Relaxed structures: YSi on Ga2AsSb(001)

The contact is strained to fit the semiconductor's face, in one or more orientations, and the learned potential PET-MAD chose the terminations. DFT then relaxed each cell, with the semiconductor's middle held.

A periodic cell with two interfaces (As20Ga32Sb17Si18Y27), relaxed in r2SCAN:
114
Lattice="4.1757 4.1757 0 -8.3514 8.3514 0 4.8987 -2.0593 40.0925" pbc="T T T"
Ga -2.088 2.088 0
Ga 2.088 2.088 0
Ga -6.264 6.264 0
Ga -2.088 6.264 0
Sb 0 2.088 1.579
Sb -4.176 6.264 1.579
Sb 0 6.264 1.579
Sb -4.176 10.439 1.579
Ga 0 4.176 3.158
Ga 4.176 4.176 3.158
Ga -4.176 8.351 3.158
Ga 0 8.351 3.158
As -2.088 4.176 4.531
As 2.088 4.176 4.531
As -6.264 8.351 4.531
As -2.088 8.351 4.531
Ga 2.076 2.086 5.891
Ga -2.079 6.27 5.899
Ga 2.077 6.264 5.862
Ga -2.083 10.439 5.963
Sb -0.049 1.98 7.478
Sb 0.04 6.379 7.51
Sb -4.111 6.486 7.548
Sb -4.244 10.246 7.523
Ga -0.001 4.169 8.926
Ga 4.003 4.018 9.189
Ga 0.222 8.534 9.194
Ga -4.265 8.382 9.535
Y -2.109 10.417 9.743
Y 2.111 6.251 10.036
As 1.865 3.465 10.385
As -1.851 4.866 10.427
As -0.724 8.902 11.526
As 4.828 3.518 11.573
Y 2.731 1.332 12.112
Y -2.823 6.954 12.138
Y 0.031 4.178 12.392
Y 0.832 7.644 13.431
Y 3.412 4.955 13.452
Y -2.056 10.438 13.508
Si -4.146 8.385 14.409
Si 1.467 2.791 14.482
Si -1.315 5.697 14.472
Si 1.754 0.379 15.08
Si -0.973 3.2 15.107
Si -3.762 5.915 15.073
Y 3.922 2.511 16.182
Y 1.137 5.304 16.192
Y -1.653 8.097 16.178
Y 0.5 1.892 17.293
Y -2.277 4.689 17.294
Y -5.065 7.452 17.272
Si 2.638 4.022 18.399
Si -0.158 6.815 18.408
Si -2.926 9.594 18.399
Si 2.949 1.542 18.975
Si 0.154 4.335 18.978
Si -2.626 7.127 18.976
Y 5.089 3.688 20.08
Y 2.282 6.465 20.089
Y -0.493 9.256 20.102
Y 1.673 3.059 21.183
Y -1.131 5.846 21.194
Y -3.896 8.62 21.195
Si 3.774 5.175 22.274
Si 1.04 7.978 22.301
Si -1.752 10.774 22.296
Si 4.174 2.73 22.908
Si 1.289 5.519 22.912
Si -1.418 8.329 22.973
Y 2.031 0.729 23.893
Y -0.673 3.422 23.925
Y -3.47 6.254 23.913
Y 2.8 4.181 25.035
Y 5.615 1.419 25.244
Y 0.045 7.045 25.242
As 3.392 -0.683 25.882
As -1.888 4.977 25.912
Sb 0.745 2.094 26.386
As 2.073 6.075 27.015
As 3.608 2.353 27.059
Y -3.456 6.302 27.698
Ga -1.381 8.404 27.833
Ga 2.915 0.334 28.2
Ga -1.469 3.915 28.204
Ga 2.823 4.218 28.392
Sb 5.076 0.118 29.836
Sb 0.633 4.126 29.802
Sb 5.002 4.298 29.82
Sb 0.538 8.298 29.821
Ga 4.929 2.213 31.423
Ga 0.691 6.204 31.418
Ga -3.452 6.294 31.367
Ga 0.727 2.128 31.479
As 2.83 2.145 32.808
As 7.005 2.136 32.797
As -1.382 6.276 32.797
As 2.794 6.277 32.803
Ga 2.817 0.044 34.178
Ga -1.371 4.195 34.179
Ga 2.811 4.211 34.194
Ga -1.365 8.382 34.167
Sb 4.899 0.029 35.766
Sb 0.723 4.204 35.766
Sb 4.899 4.204 35.766
Sb 0.723 8.38 35.766
Ga 0.723 2.116 37.345
Ga 4.899 2.116 37.345
Ga -3.453 6.292 37.345
Ga 0.723 6.292 37.345
As 2.811 2.116 38.719
As 6.987 2.116 38.719
As -1.365 6.292 38.719
As 2.811 6.292 38.719

A periodic cell with two interfaces (As29Ga47Sb24Si30Y42), relaxed in r2SCAN:
172
Lattice="4.1757 8.3514 0 -8.3514 8.3514 0 0.825 -5.0682 39.539" pbc="T T T"
Ga -2.088 2.088 0
Ga -6.264 6.264 0
Ga -2.088 6.264 0
Ga 2.088 6.264 0
Ga -6.264 10.439 0
Ga -2.088 10.439 0
Sb 0 2.088 1.579
Sb -4.176 6.264 1.579
Sb 0 6.264 1.579
Sb -4.176 10.439 1.579
Sb 0 10.439 1.579
Sb -4.176 14.615 1.579
Ga 0 0 3.158
Ga -4.176 4.176 3.158
Ga 0 4.176 3.158
Ga -4.176 8.351 3.158
Ga 0 8.351 3.158
Ga -4.176 12.527 3.158
As -2.088 4.176 4.531
As 2.088 4.176 4.531
As -6.264 8.351 4.531
As -2.088 8.351 4.531
As 2.088 8.351 4.531
As -2.088 12.527 4.531
Ga 2.082 6.241 5.865
Ga -2.21 6.26 5.892
Ga -6.277 10.443 5.859
Ga -2.086 10.458 5.894
Ga -2.003 2.127 5.974
Ga -6.256 6.223 5.969
Sb -0.055 6.244 7.342
Sb -4.204 10.631 7.415
Sb 0.023 10.743 7.542
Sb -4.241 14.444 7.482
Sb 0.136 2.208 7.628
Sb -4.191 6.052 7.643
Ga 0.171 8.422 8.705
Ga -3.964 8.341 8.791
Ga 0.025 -0.091 8.877
Ga -0.043 4.395 9.212
Y -2.382 10.791 9.732
Ga -4.188 4.245 9.823
Ga -4.243 13.378 9.98
As -1.773 8.118 10.145
As 2.127 8.52 10.1
As -1.845 4.039 10.85
As 1.591 5.242 10.86
As -7.349 7.251 10.972
As -4.577 9.048 11.067
Y -0.515 1.442 11.955
Y -3.073 6.48 12.01
Y 0.315 8.011 12.022
Y -5.396 11.453 12.079
Y -2.165 13.158 12.083
Y -3.471 3.046 13.053
Y 3.253 6.411 13.09
Y -2.569 9.71 13.143
Y -0.086 4.706 13.169
Y -5.954 8.062 13.278
Si 1.201 2.167 14.248
Si 2.061 8.831 14.222
Si -4.618 5.475 14.277
Si -1.309 7.107 14.254
Si -3.773 12.167 14.311
Si -1.136 2.624 14.849
Si -0.268 9.282 14.844
Si 2.251 4.3 14.882
Si -6.968 5.944 14.911
Si -3.601 7.627 14.9
Y 0.173 0.044 16.02
Y -2.334 5.033 16.031
Y 1.015 6.719 15.998
Y -4.822 10.063 16.032
Y -1.475 11.717 16.029
Y -2.701 1.615 17.139
Y 0.643 3.297 17.139
Y -5.201 6.625 17.174
Y -1.862 8.296 17.158
Y -4.372 13.307 17.172
Si -3.918 4.046 18.307
Si -0.582 5.73 18.287
Si 2.764 7.41 18.272
Si -6.412 9.068 18.288
Si -3.079 10.724 18.311
Si -0.38 1.199 18.904
Si 2.953 2.847 18.923
Si -6.235 4.513 18.942
Si -2.907 6.194 18.941
Si 0.435 7.877 18.903
Y 0.916 -1.387 20.045
Y 1.737 5.294 20.025
Y -1.614 3.622 20.063
Y -4.113 8.624 20.102
Y -0.791 10.298 20.083
Y -1.981 0.221 21.122
Y 1.368 1.862 21.199
Y -4.509 5.189 21.241
Y -1.154 6.891 21.186
Y -3.667 11.874 21.222
Si 3.489 5.979 22.24
Si 0.157 4.313 22.291
Si -3.235 2.655 22.354
Si -5.719 7.619 22.37
Si -2.365 9.304 22.397
Si 1.205 6.443 22.866
Si 0.319 -0.294 22.958
Si -2.139 4.765 23.024
Si -4.693 9.73 23.128
Si -1.416 11.434 23.111
Y -0.872 2.189 23.973
Y 2.477 3.91 24.012
Y -3.359 7.173 24.08
Y 0.005 8.842 24.072
Y -6.868 5.55 24.169
Y -3.864 3.75 25.295
Y 1.903 0.441 25.39
Y -0.07 5.577 25.357
Y -2.988 10.393 25.658
As 3.223 5.95 25.827
As -2.399 1.322 26.115
As 0.768 3.033 26.082
As -5.011 6.474 26.213
As -1.542 7.909 26.265
Ga -2.577 5.806 27.001
Ga -0.687 10.042 27.511
Ga -5.896 4.545 27.575
Ga 3.147 1.89 27.692
Ga 2.891 4.384 27.751
Y -1.453 -0.751 27.981
Y -1.327 3.113 28.014
Sb 0.601 5.421 29.049
Sb 0.936 1.128 29.063
Sb -3.081 9.644 29.208
Sb -3.721 5.242 29.331
Sb 0.681 -2.945 29.36
Sb -3.269 1.19 29.561
Ga 0.871 3.293 30.733
Ga -3.405 7.506 30.748
Ga 0.922 -0.81 30.888
Ga 0.74 7.32 30.95
Ga -3.327 11.625 30.89
Ga -3.319 3.308 31.08
As -1.253 -0.913 32.22
As 2.905 3.284 32.209
As -5.452 3.314 32.332
As -1.168 3.281 32.27
As -1.348 7.417 32.251
As -5.396 7.508 32.278
Ga -1.26 1.171 33.623
Ga 2.904 1.232 33.632
Ga -5.435 5.411 33.649
Ga -1.262 5.362 33.645
Ga 2.914 5.362 33.613
Ga -1.265 9.533 33.631
Sb 0.825 -2.98 35.213
Sb -3.351 1.195 35.213
Sb 0.825 1.195 35.213
Sb -3.351 5.371 35.213
Sb 0.825 5.371 35.213
Sb -3.351 9.547 35.213
Ga 0.825 -0.892 36.791
Ga -3.351 3.283 36.791
Ga 0.825 3.283 36.791
Ga -3.351 7.459 36.791
Ga 0.825 7.459 36.791
Ga -3.351 11.635 36.791
As -1.263 -0.892 38.165
As -5.439 3.283 38.165
As -1.263 3.283 38.165
As 2.913 3.283 38.165
As -5.439 7.459 38.165
As -1.263 7.459 38.165

A periodic cell with two interfaces (As25Ga42Sb20Si24Y31), relaxed in r2SCAN:
142
Lattice="4.1757 8.3514 0 -8.3514 4.1757 0 0.857 -5.4857 39.9981" pbc="T T T"
Ga -2.088 2.088 0
Ga -6.264 6.264 0
Ga -2.088 6.264 0
Ga 2.088 6.264 0
Ga -2.088 10.439 0
Sb -4.176 2.088 1.579
Sb 0 2.088 1.579
Sb -4.176 6.264 1.579
Sb 0 6.264 1.579
Sb -4.176 10.439 1.579
Ga 0 0 3.158
Ga -4.176 4.176 3.158
Ga 0 4.176 3.158
Ga -4.176 8.351 3.158
Ga 0 8.351 3.158
As -6.264 4.176 4.531
As -2.088 4.176 4.531
As 2.088 4.176 4.531
As -2.088 8.351 4.531
As 2.088 8.351 4.531
Ga 1.98 6.26 5.782
Ga -2.023 2.111 5.897
Ga -2.081 10.426 5.873
Ga -6.164 6.268 5.986
Ga -2.189 6.274 5.98
Sb -4.287 10.238 7.318
Sb 0.006 6.099 7.41
Sb -4.138 2.075 7.533
Sb 0.042 2.385 7.515
Sb -4.182 6.474 7.762
Ga -0.089 -0.032 8.588
Ga 0.308 8.126 8.995
Ga -4.257 4.224 9.177
Ga 0.776 4.49 9.384
Y -2.279 9.822 9.511
Ga -5.048 8.525 9.644
As -1.858 -0.326 10.319
As -6.594 4.138 10.251
Y -0.3 2.127 10.685
As -1.212 7.688 10.91
As -2.713 3.57 11.115
Ga 2.078 3.232 12.058
Y -0.373 5.362 12.274
Y -3.542 0.995 12.449
Y -0.257 -1.134 12.483
Y -4.931 4.517 12.531
Y -3.436 7.975 12.592
As 0.648 1.584 13.431
Si -6.111 1.85 13.726
Si 2.356 4.872 13.808
Si -2.09 3.356 13.858
Si 1.421 7.047 14.288
Si -2.792 5.643 14.364
Si -6.828 3.896 14.665
Y -1.208 0.939 15.527
Y -5.458 6.527 15.451
Y -1.196 7.904 15.542
Y -0.067 4.521 15.659
Y -4.229 3.136 15.764
Y 4.105 5.903 15.813
Si -2.713 5.481 16.833
Si 1.451 6.841 16.857
Si -6.879 4.043 17.045
Si -3.483 0.795 17.477
Si 0.692 2.194 17.488
Si -3.479 7.752 17.483
Y -6.098 1.696 18.634
Y -1.926 3.119 18.612
Y 2.241 4.509 18.624
Y -0.846 -0.279 18.82
Y -4.952 5.326 18.83
Y -0.814 6.697 18.795
Si 0.736 2.059 19.947
Si -3.42 7.621 19.944
Si -3.448 0.659 19.951
Si -0.025 4.366 20.54
Si -4.185 2.923 20.58
Si 4.154 5.729 20.558
Y -2.642 5.272 21.648
Y 1.507 -0.3 21.673
Y 1.528 6.687 21.699
Y 2.635 3.31 21.845
Y -5.691 0.509 21.916
Y -1.542 1.932 21.877
Si 0.021 -2.734 23.031
Si -4.173 2.825 23.04
Si 0.027 4.23 23.028
Si -4.974 5.169 23.401
Si -0.73 -0.341 23.485
Si -0.75 6.483 23.639
Y -3.539 7.398 24.817
Y 0.86 1.936 24.923
Y -2.309 4.179 24.905
Y 1.94 5.531 24.985
Y -3.037 0.536 25.149
Y -6.53 2.748 25.093
As -4.852 4.848 25.969
Ga -0.631 6.474 26.154
As -5.685 0.388 26.269
As -0.729 -1.086 26.636
As 2.581 3.35 26.614
As -1.376 2.483 26.776
Ga -1.207 4.769 27.93
Ga 2.977 5.232 28.13
Ga -1.163 0.65 28.33
Ga -5.355 4.031 28.341
Ga -5.436 1.547 28.4
Sb -3.25 4.92 29.652
Sb 0.823 4.967 29.655
Sb 0.823 -3.358 29.788
Sb -3.341 0.744 29.781
Sb 0.981 0.782 29.775
Ga -3.41 -1.354 31.335
Ga -3.216 2.877 31.319
Ga 0.923 2.912 31.304
Ga -3.332 7.007 31.275
Ga 0.8 -1.285 31.38
As -5.456 -1.318 32.718
As -1.294 -1.315 32.725
As -5.383 2.857 32.674
As -1.167 2.873 32.718
As 2.974 2.859 32.709
Ga -1.228 -3.4 34.09
Ga -5.407 0.794 34.081
Ga -1.234 0.779 34.089
Ga 2.946 0.752 34.077
Ga -1.231 4.952 34.095
Sb 0.857 -3.398 35.672
Sb -3.319 0.778 35.672
Sb 0.857 0.778 35.672
Sb -3.319 4.954 35.672
Sb 0.857 4.954 35.672
Ga -3.319 -1.31 37.251
Ga 0.857 -1.31 37.251
Ga -3.319 2.866 37.251
Ga 0.857 2.866 37.251
Ga -3.319 7.041 37.251
As -5.407 -1.31 38.624
As -1.231 -1.31 38.624
As -5.406 2.866 38.624
As -1.231 2.866 38.624
As 2.945 2.866 38.624

A periodic cell with two interfaces (As30Ga50Sb24Si32Y43), relaxed in r2SCAN:
179
Lattice="8.3514 0 0 0 12.5271 0 -4.1007 5.0056 41.2087" pbc="T T T"
Ga 2.088 2.088 0
Ga 6.264 2.088 0
Ga 2.088 6.264 0
Ga 6.264 6.264 0
Ga 2.088 10.439 0
Ga 6.264 10.439 0
Sb 0 2.088 1.579
Sb 4.176 2.088 1.579
Sb 0 6.264 1.579
Sb 4.176 6.264 1.579
Sb 0 10.439 1.579
Sb 4.176 10.439 1.579
Ga 0 4.176 3.158
Ga 4.176 4.176 3.158
Ga 0 8.351 3.158
Ga 4.176 8.351 3.158
Ga 0 12.527 3.158
Ga 4.176 12.527 3.158
As 2.088 4.176 4.531
As 6.264 4.176 4.531
As 2.088 8.351 4.531
As 6.264 8.351 4.531
As 2.088 12.527 4.531
As 6.264 12.527 4.531
Ga 2.044 2.097 5.904
Ga 6.316 2.1 5.907
Ga 2.094 6.261 5.918
Ga 6.262 6.262 5.931
Ga 2.095 10.435 5.883
Ga 6.277 10.428 5.887
Sb 4.177 2.279 7.388
Sb 0.018 10.317 7.437
Sb 4.185 10.501 7.428
Sb 0.009 1.967 7.548
Sb 0.007 6.162 7.577
Sb 4.175 6.317 7.607
Ga 4.176 12.707 8.853
Ga -0.009 12.312 9.097
Ga 0.005 3.987 9.219
Ga 0.072 8.341 9.164
Ga 4.194 8.546 9.17
Ga 4.169 4.13 9.255
Y 6.263 6.314 10.021
As 2.18 12.573 10.346
As 6.175 12.616 10.342
As 2.099 8.688 10.544
As 2.094 3.881 10.622
As 6.361 9.033 10.591
As 6.296 3.61 10.714
Ga 4.239 11.102 11.128
Ga 2.198 6.302 11.391
Y 2.128 1.728 12.646
Y -0.013 7.996 12.593
Y 4.263 8.091 12.584
Y 6.308 1.662 12.695
Y -0.005 4.626 12.671
Y 4.288 4.617 12.687
Y 1.986 10.848 12.802
Y 6.423 10.875 12.858
Si 6.296 6.25 13.943
Si 4.194 12.474 13.925
Si 2.138 6.218 13.977
Si 0.057 12.545 13.988
Si 4.21 2.34 14.57
Si 0.047 2.377 14.581
Si 2.144 8.565 14.62
Si 6.292 8.569 14.671
Y 2.134 3.937 15.824
Y 6.303 3.93 15.825
Y 0.05 10.197 15.851
Y 4.209 10.197 15.87
Y 0.03 6.764 15.974
Y 4.229 6.761 15.981
Y 2.143 13.047 15.973
Y 6.291 13.044 15.983
Si 0.045 2.141 17.184
Si 4.215 2.138 17.198
Si 2.129 8.384 17.211
Si 6.308 8.392 17.228
Si 0.045 4.472 17.841
Si 4.219 4.468 17.843
Si 2.131 10.734 17.865
Si 6.306 10.746 17.866
Y 2.133 6.104 19.024
Y 6.307 6.104 19.028
Y 0.047 12.382 19.046
Y 4.216 12.377 19.043
Y 2.132 2.681 19.18
Y 6.307 2.682 19.173
Y 0.045 8.939 19.204
Y 4.217 8.939 19.207
Si 0.044 4.309 20.37
Si 4.222 4.308 20.374
Si 2.131 10.583 20.395
Si 6.311 10.581 20.395
Si 0.045 6.653 21.023
Si 4.22 6.656 21.023
Si 2.131 12.939 21.042
Si -2.044 12.934 21.055
Y -2.043 8.258 22.291
Y 2.132 8.259 22.284
Y 0.051 14.582 22.275
Y 4.215 14.582 22.278
Y -2.043 4.862 22.366
Y 2.133 4.866 22.365
Y 0.049 11.126 22.41
Y 4.215 11.124 22.403
Si -2.043 12.803 23.56
Si 2.134 12.8 23.601
Si 0.046 6.432 23.69
Si 4.221 6.432 23.69
Si 0.048 8.77 24.279
Si 4.213 8.767 24.272
Si -2.042 15.111 24.278
Si 2.135 15.116 24.28
Y -2.051 10.401 25.34
Y 2.134 10.42 25.376
Y 0.037 4.195 25.542
Y 4.235 4.195 25.543
Y -2.044 7.052 25.712
Y 2.134 7.072 25.703
Y 0.062 13.382 25.744
Y 4.203 13.39 25.767
As -2.03 12.462 27.434
As 2.161 4.82 27.616
As 2.126 12.546 27.57
As -2.021 4.768 27.679
As -2.054 8.825 27.852
As 2.142 8.87 27.861
Ga 0.2 15.485 28.145
Ga 4.232 15.512 28.174
Y 0.011 10.63 28.304
Y 4.253 10.658 28.31
Ga 2.156 6.793 29.144
Ga -2.034 6.757 29.152
Ga -2.028 13.312 29.857
Ga 1.994 12.447 30.079
Sb 0.066 6.947 30.78
Sb 4.24 7.036 30.794
Sb 0.838 15.28 30.83
Sb 3.744 15.498 30.912
Sb 4.321 11.472 31.142
Sb -0.245 11.325 31.161
Ga 0.162 4.91 32.433
Ga 4.232 9.145 32.44
Ga 4.237 5.05 32.503
Ga 0.062 9.044 32.464
Ga 0.109 13.432 32.667
Ga 4.216 13.551 32.68
As -1.975 4.965 33.829
As 2.178 5.022 33.924
As -2.031 9.128 33.87
As 2.153 9.141 33.862
As -2.016 13.465 33.983
As 2.162 13.376 34.056
Ga -2.011 7.057 35.263
Ga 2.16 7.101 35.295
Ga 2.163 11.211 35.299
Ga -2.014 11.258 35.261
Ga -2.013 15.517 35.327
Ga 2.161 15.496 35.332
Sb 0.075 7.094 36.882
Sb 4.251 7.094 36.882
Sb 0.075 11.269 36.882
Sb 4.251 11.269 36.882
Sb 0.075 15.445 36.882
Sb 4.251 15.445 36.882
Ga 0.075 5.006 38.461
Ga 4.251 5.006 38.461
Ga 0.075 9.181 38.461
Ga 4.251 9.181 38.461
Ga 0.075 13.357 38.461
Ga 4.251 13.357 38.461
As -2.013 5.006 39.835
As 2.163 5.006 39.835
As -2.013 9.181 39.835
As 2.163 9.181 39.835
As -2.013 13.357 39.835
As 2.163 13.357 39.835
